Relaxed structures from a DFT study of the gas-phase reaction Si(CH3)3(N(CH3)2) + cyclo[OSiH2OSiH2] → Si(CH3)3(OSiH2OSiH2N(CH3)2); second reactant: a molecular model of a siloxane ring of two Si, surface modeled: silica

They can include metastable forms and fragments. Learned potentials proposed many of the starting structures.

A free molecule (5 C, 19 H, 1 N, 2 O and 3 Si atoms, singlet), relaxed in ωB97X-D3(BJ):
30
pbc="F F F"
C -3.149 -1.845 -0.342
H -3.916 -2.151 0.392
H -3.406 -0.828 -0.697
H -3.212 -2.529 -1.202
N -1.823 -1.895 0.247
C -1.66 -1.034 1.404
H -0.642 -1.13 1.81
H -1.826 0.03 1.153
H -2.37 -1.314 2.204
Si -0.496 -2.578 -0.576
H -0.971 -3.77 -1.319
H 0.544 -2.914 0.426
O 0.203 -1.575 -1.687
Si -0.116 -0.016 -2.063
H 0.83 0.371 -3.137
H -1.521 0.12 -2.519
O 0.069 0.958 -0.771
Si 1.331 1.493 0.161
C 0.597 2.324 1.658
H -0.065 3.153 1.361
H 1.389 2.735 2.304
H 0.005 1.614 2.256
C 2.383 0.034 0.656
H 1.812 -0.69 1.258
H 2.765 -0.498 -0.23
H 3.249 0.363 1.254
C 2.339 2.702 -0.841
H 1.726 3.56 -1.159
H 3.188 3.088 -0.254
H 2.745 2.222 -1.746

The reactants' complex (5 C, 19 H, 1 N, 2 O and 3 Si atoms, singlet), relaxed in ωB97X-D3(BJ):
30
pbc="F F F"
C 1.223 -1.866 -0.228
H 2.169 -1.314 -0.143
H 1.183 -2.357 -1.213
H 1.206 -2.642 0.554
N 0.083 -0.952 -0.034
C -1.176 -1.665 -0.33
H -1.212 -2.597 0.255
H -2.028 -1.039 -0.041
H -1.254 -1.921 -1.401
Si 0.247 0.537 -1.065
C -1.418 1.295 -1.401
H -1.944 1.537 -0.468
H -1.261 2.227 -1.968
H -2.054 0.639 -2.015
C 1.415 1.739 -0.258
H 1.594 2.569 -0.961
H 0.994 2.158 0.667
H 2.389 1.285 -0.022
C 0.97 -0.009 -2.705
H 0.377 -0.811 -3.174
H 0.96 0.85 -3.396
H 2.012 -0.355 -2.622
O -0.094 0.04 3.694
Si 0.093 -0.497 2.032
H -0.271 -1.928 2.196
H 1.536 -0.217 1.854
O -1.096 0.672 1.658
Si -1.22 1.139 3.258
H -2.581 0.921 3.812
H -0.839 2.561 3.462
